Relaxed point defects in AlZrCoNi (F-43m)

Each is one defect in a periodic cell, named by the atoms that it adds and removes. Nearby atoms may have rearranged, and its site needn't be the most stable one. Unless it was free, the lattice is the bulk crystal's, which may come from another functional.

One interstitial H atom (Al8Co8HNi8Zr8, net moment 15.9 μB), relaxed in r2SCAN with the lattice free:
33
Lattice="-6.1348 -0.0124 6.1074 0 6.095 6.095 0 6.1197 -6.1198" pbc="T T T"
Al -0.012 3.087 -3.064
Co -1.556 7.651 -1.554
H -3.061 4.611 -1.54
Ni -1.421 4.611 -1.54
Al -3.087 3.038 0.033
Zr -3.087 6.135 -0.016
Al -0.012 6.136 -0.015
Zr -0.035 9.183 -0.017
Ni -1.541 1.551 1.52
Ni -4.613 4.596 1.499
Co -1.556 4.597 1.5
Co -4.599 7.659 1.508
Ni -1.567 7.659 1.508
Co -1.556 10.721 1.515
Al -3.087 0.064 3.007
Zr -3.085 3.081 3.05
Al -0.027 3.075 3.044
Zr -6.131 6.137 3.029
Al -3.083 6.129 3.038
Zr -0.035 6.134 3.033
Zr -3.087 9.182 3.031
Ni -4.613 1.53 4.565
Co -4.616 4.599 4.568
Ni -1.553 4.599 4.568
Ni -4.613 7.667 4.57
Co -1.556 7.666 4.57
Co -4.72 10.706 4.555
Zr -6.131 3.061 6.106
Al -3.083 3.069 6.097
Zr -3.085 6.117 6.086
Al -0.027 6.123 6.092
Ni -4.613 4.601 7.636
Co -4.63 7.646 7.615
